Relaxed structures: P6/mmm ScB2(11-20) on C2/m TaAs2(20-1)

6 cells of ScB2(11-20) on 5 of TaAs2(20-1), with [0001] along [112]; the film is strained by +2.4% and −1.9% in the plane and +0.1% along its normal. The learned potential PET-MAD placed the film on the substrate, for up to three pairs of terminations. DFT then relaxed up to 6 Å on each side of the interface, with the rest of the substrate held and the rest of the film rigid, and the same atoms of each slab alone.

The interface (60 As, 96 B, 48 Sc and 30 Ta atoms), relaxed in r2SCAN+rVV10:
234
Lattice="1.7031 6.8015 0 -15.3275 6.8015 0 0 0 38.4" pbc="T T F"
As -13.624 6.137 6.731
As -10.217 6.137 6.731
As -6.811 6.137 6.731
As -3.405 6.137 6.731
As 0.001 6.137 6.731
As -3.405 2.377 6.935
As 0.001 2.377 6.935
As -11.92 9.179 6.935
As -8.514 9.179 6.935
As -5.108 9.179 6.935
Ta -8.518 4.26 7.616
Ta -5.112 4.26 7.616
Ta -1.706 4.26 7.616
Ta -13.627 11.062 7.616
Ta -10.221 11.062 7.616
Ta 0 0.27 8.649
Ta -11.922 7.072 8.649
Ta -8.516 7.072 8.649
Ta -5.11 7.071 8.649
Ta -1.704 7.072 8.649
As -1.705 2.209 9.252
As -13.627 9.011 9.252
As -10.22 9.011 9.252
As -6.814 9.011 9.252
As -3.408 9.011 9.252
As -10.217 5.11 9.514
As -6.811 5.11 9.514
As -3.405 5.11 9.514
As 0.001 5.11 9.514
As -11.921 11.911 9.514
As 0 0.003 11.375
As -11.921 6.805 11.375
As -8.515 6.805 11.375
As -5.109 6.805 11.375
As -1.703 6.805 11.375
As -5.109 2.894 11.595
As -1.703 2.894 11.595
As -13.624 9.696 11.595
As -10.218 9.696 11.595
As -6.812 9.696 11.595
Ta -10.218 4.845 12.195
Ta -6.812 4.845 12.195
Ta -3.406 4.845 12.195
Ta 0 4.845 12.195
Ta -11.921 11.646 12.195
Ta -1.703 0.843 13.298
Ta -13.624 7.644 13.298
Ta -10.218 7.644 13.298
Ta -6.812 7.644 13.298
Ta -3.406 7.644 13.298
As -3.406 2.794 13.898
As 0 2.794 13.898
As -11.921 9.595 13.898
As -8.515 9.595 13.898
As -5.109 9.595 13.898
As -11.929 5.712 14.125
As -8.52 5.696 14.125
As -5.111 5.678 14.117
As -1.703 5.694 14.111
As -13.624 12.496 14.11
As -6.836 7.268 15.943
As -10.228 7.379 15.935
As -3.444 7.294 16.006
As -13.59 7.475 16.017
As -0.009 7.382 16.061
As -8.537 10.335 16.185
As -11.857 10.37 16.185
As -6.875 3.39 16.254
As -3.411 3.391 16.323
As 0.022 3.487 16.299
Ta -5.185 5.312 16.846
Ta -1.724 5.363 16.783
Ta -13.572 12.283 16.79
Ta -8.549 5.377 16.895
Ta -11.874 5.492 16.889
Ta -8.511 8.248 17.663
Ta -5.18 8.08 17.898
Ta -11.854 8.405 17.878
Ta -0.036 1.439 17.997
Ta -1.703 8.086 18.023
As -13.438 10.387 18.536
As -3.448 6.027 18.643
As -0.01 6.134 18.748
As -10.201 6.59 18.747
As -6.859 9.965 18.728
As -10.049 10.197 18.713
As -5.32 3.024 18.758
As -6.998 6.38 18.773
As -13.404 6.592 18.759
As -1.709 3.005 19.25
Sc -3.93 3.974 20.64
Sc -9.422 4.928 20.631
Sc -8.592 8.382 20.575
Sc -13.287 12.791 20.624
B -0.913 1.388 20.724
B -2.665 1.694 20.701
B -12.567 7.326 20.712
Sc -3.163 7.35 20.75
Sc -14.091 9.432 20.718
B -4.584 9.396 20.741
B -0.175 4.962 20.813
B -7.059 6.248 20.822
B -10.898 6.916 20.776
B -6.277 9.774 20.777
B -10.129 10.445 20.785
B -11.756 10.803 20.932
B -1.762 5.279 21.034
B -5.442 5.95 21.011
B 0.01 1.194 22.217
B -3.569 2.032 22.228
B -5.341 2.392 22.231
B 0.83 4.625 22.238
B -8.119 6.489 22.197
B -9.907 6.825 22.193
B -13.539 7.578 22.185
Sc -11.322 8.883 22.24
B -7.271 9.909 22.204
B -9.083 10.24 22.189
Sc -1.37 3.292 22.266
Sc -6.735 4.409 22.301
B -2.746 5.398 22.342
Sc -12.167 5.52 22.273
B -4.47 5.783 22.334
Sc -0.493 6.766 22.338
Sc -5.865 7.866 22.263
B -12.744 10.998 22.259
B -0.877 1.41 23.831
B -2.683 1.808 23.834
Sc -4.052 3.873 23.848
B -0.049 4.801 23.838
Sc -9.453 4.978 23.812
B -7.23 6.317 23.811
B -10.818 7.047 23.798
Sc -3.189 7.293 23.849
B -12.631 7.423 23.792
Sc -8.601 8.378 23.789
B -4.565 9.349 23.82
Sc -14.007 9.505 23.821
B -6.384 9.714 23.811
B -9.976 10.443 23.798
B -11.791 10.821 23.819
Sc -13.152 12.914 23.819
B -1.826 5.188 23.873
B -5.424 5.954 23.855
B 0.013 1.212 25.389
B -3.582 1.979 25.397
Sc -1.357 3.298 25.384
Sc -6.758 4.43 25.381
B 0.863 4.605 25.387
B -2.738 5.37 25.416
Sc -12.153 5.542 25.368
B -4.527 5.757 25.412
B -8.137 6.498 25.374
Sc -0.505 6.695 25.386
B -9.924 6.877 25.378
B -13.526 7.626 25.381
Sc -5.907 7.829 25.379
Sc -11.302 8.946 25.365
B -3.676 9.159 25.397
B -7.284 9.895 25.381
B -9.073 10.274 25.372
B -12.676 11.024 25.392
B -0.889 1.4 26.954
B -2.689 1.778 26.956
Sc -4.059 3.856 26.956
B -0.037 4.801 26.954
Sc -9.452 4.989 26.956
B -1.837 5.179 26.956
B -5.43 5.934 26.954
B -7.23 6.312 26.956
B -10.823 7.068 26.954
Sc -3.208 7.257 26.956
B -12.623 7.446 26.956
Sc -8.601 8.39 26.956
B -4.579 9.335 26.954
Sc -13.994 9.524 26.956
B -6.378 9.713 26.956
B -9.972 10.469 26.954
B -11.771 10.847 26.956
Sc -13.142 12.925 26.956
B 0.004 1.211 28.506
B -3.581 1.963 28.505
Sc -1.362 3.289 28.527
Sc -6.755 4.423 28.527
B 0.856 4.612 28.506
B -2.73 5.364 28.505
Sc -12.148 5.557 28.527
B -4.537 5.745 28.506
B -8.123 6.498 28.505
Sc -0.51 6.69 28.527
B -9.93 6.879 28.506
B -13.516 7.631 28.505
Sc -5.903 7.824 28.527
Sc -11.296 8.957 28.527
B -3.686 9.146 28.506
B -7.271 9.898 28.505
B -9.079 10.28 28.506
B -12.664 11.032 28.505
Sc -4.06 3.855 30.027
Sc -9.453 4.989 30.027
Sc -3.208 7.256 30.027
Sc -8.601 8.389 30.027
Sc -13.994 9.523 30.027
Sc -13.143 12.924 30.027
B -0.915 1.399 30.106
B -2.663 1.774 30.109
B -0.063 4.8 30.106
B -1.812 5.175 30.109
B -5.456 5.934 30.106
B -7.205 6.308 30.109
B -10.849 7.067 30.106
B -12.598 7.442 30.109
B -4.605 9.334 30.106
B -6.353 9.709 30.109
B -9.998 10.468 30.106
B -11.746 10.843 30.109
B 0.115 1.198 31.475
B -3.691 1.981 31.472
B 0.966 4.599 31.475
B -2.84 5.382 31.472
B -4.427 5.732 31.475
B -8.232 6.515 31.472
B -9.82 6.866 31.475
B -13.625 7.649 31.472
B -3.575 9.133 31.475
B -7.381 9.916 31.472
B -8.968 10.267 31.475
B -12.774 11.05 31.472
Sc -1.359 3.287 31.705
Sc -6.752 4.42 31.705
Sc -12.145 5.554 31.705
Sc -0.508 6.687 31.705
Sc -5.901 7.821 31.705
Sc -11.294 8.955 31.705

The strained slab of P6/mmm ScB2(11-20) alone (96 B and 48 Sc atoms), relaxed in r2SCAN+rVV10:
144
Lattice="1.7031 6.8015 0 -15.3275 6.8015 0 0 0 25.6" pbc="T T F"
Sc -4.063 3.87 7.188
Sc -9.456 5.003 7.188
Sc -3.212 7.27 7.188
Sc -8.605 8.404 7.188
Sc -13.998 9.538 7.188
Sc -13.146 12.938 7.188
B -0.991 1.422 7.466
B -2.596 1.783 7.465
B -0.14 4.823 7.466
B -1.744 5.184 7.465
B -5.532 5.956 7.466
B -7.137 6.317 7.465
B -10.926 7.09 7.465
B -12.53 7.451 7.465
B -4.681 9.357 7.466
B -6.286 9.718 7.465
B -10.074 10.491 7.465
B -11.679 10.852 7.465
B 0.025 1.217 8.85
B -3.612 1.988 8.851
Sc -1.367 3.303 8.91
Sc -6.761 4.436 8.91
B 0.876 4.618 8.851
B -2.76 5.388 8.851
Sc -12.154 5.57 8.91
B -4.517 5.752 8.851
B -8.153 6.522 8.851
Sc -0.516 6.704 8.91
B -9.91 6.885 8.85
B -13.546 7.655 8.851
Sc -5.909 7.837 8.91
Sc -11.302 8.971 8.91
B -3.665 9.152 8.85
B -7.302 9.923 8.851
B -9.058 10.286 8.85
B -12.695 11.056 8.851
Sc -4.064 3.87 10.424
Sc -9.457 5.003 10.424
Sc -3.212 7.271 10.424
Sc -8.606 8.404 10.424
Sc -13.999 9.538 10.424
Sc -13.147 12.938 10.424
B -0.889 1.41 10.455
B -2.698 1.795 10.455
B -0.038 4.811 10.455
B -1.846 5.195 10.455
B -5.431 5.945 10.455
B -7.239 6.329 10.455
B -10.824 7.078 10.455
B -12.632 7.463 10.455
B -4.579 9.346 10.455
B -6.388 9.73 10.455
B -9.972 10.479 10.455
B -11.78 10.863 10.455
B 0.011 1.225 12.016
B -3.598 1.98 12.017
Sc -1.368 3.303 11.999
Sc -6.761 4.437 11.999
B 0.863 4.625 12.016
B -2.746 5.381 12.017
Sc -12.154 5.57 11.999
B -4.53 5.759 12.016
B -8.139 6.515 12.017
Sc -0.516 6.704 11.999
B -9.923 6.893 12.016
B -13.532 7.648 12.017
Sc -5.909 7.837 11.999
Sc -11.302 8.971 11.999
B -3.679 9.16 12.016
B -7.288 9.915 12.017
B -9.072 10.293 12.016
B -12.681 11.049 12.017
B -0.893 1.414 13.58
B -2.693 1.792 13.581
Sc -4.064 3.87 13.581
B -0.042 4.814 13.58
Sc -9.457 5.003 13.581
B -1.842 5.192 13.581
B -5.435 5.948 13.58
B -7.235 6.326 13.581
B -10.828 7.082 13.58
Sc -3.213 7.27 13.581
B -12.628 7.46 13.581
Sc -8.606 8.404 13.581
B -4.583 9.349 13.58
Sc -13.999 9.538 13.581
B -6.383 9.727 13.581
B -9.976 10.482 13.58
B -11.776 10.86 13.581
Sc -13.147 12.938 13.581
B -0.001 1.225 15.131
B -3.586 1.977 15.13
B 0.851 4.626 15.131
B -2.735 5.378 15.13
B -4.542 5.759 15.131
B -8.128 6.511 15.13
B -9.935 6.893 15.131
B -13.521 7.645 15.13
B -3.691 9.16 15.131
B -7.276 9.912 15.13
B -9.084 10.293 15.131
B -12.669 11.046 15.13
Sc -1.367 3.303 15.152
Sc -6.76 4.437 15.152
Sc -12.153 5.57 15.152
Sc -0.515 6.704 15.152
Sc -5.908 7.838 15.152
Sc -11.301 8.971 15.152
B -0.92 1.413 16.731
B -2.668 1.788 16.734
Sc -4.064 3.869 16.652
B -0.068 4.814 16.731
Sc -9.457 5.002 16.652
B -1.817 5.189 16.734
B -5.461 5.947 16.731
B -7.21 6.322 16.734
B -10.854 7.081 16.731
Sc -3.213 7.269 16.652
B -12.603 7.456 16.734
Sc -8.606 8.403 16.652
B -4.61 9.348 16.731
Sc -13.999 9.537 16.652
B -6.358 9.723 16.734
B -10.003 10.482 16.731
B -11.751 10.857 16.734
Sc -13.147 12.937 16.652
B 0.11 1.212 18.1
B -3.696 1.995 18.098
B -5.283 2.345 18.1
B 0.962 4.613 18.1
B -2.844 5.396 18.098
B -4.431 5.746 18.1
B -8.237 6.529 18.098
B -9.824 6.88 18.1
B -13.63 7.663 18.098
B -7.386 9.93 18.098
B -8.973 10.28 18.1
B -12.779 11.063 18.098
Sc -1.364 3.3 18.331
Sc -6.757 4.434 18.331
Sc -12.15 5.568 18.331
Sc -0.512 6.701 18.331
Sc -5.905 7.835 18.331
Sc -11.298 8.968 18.331
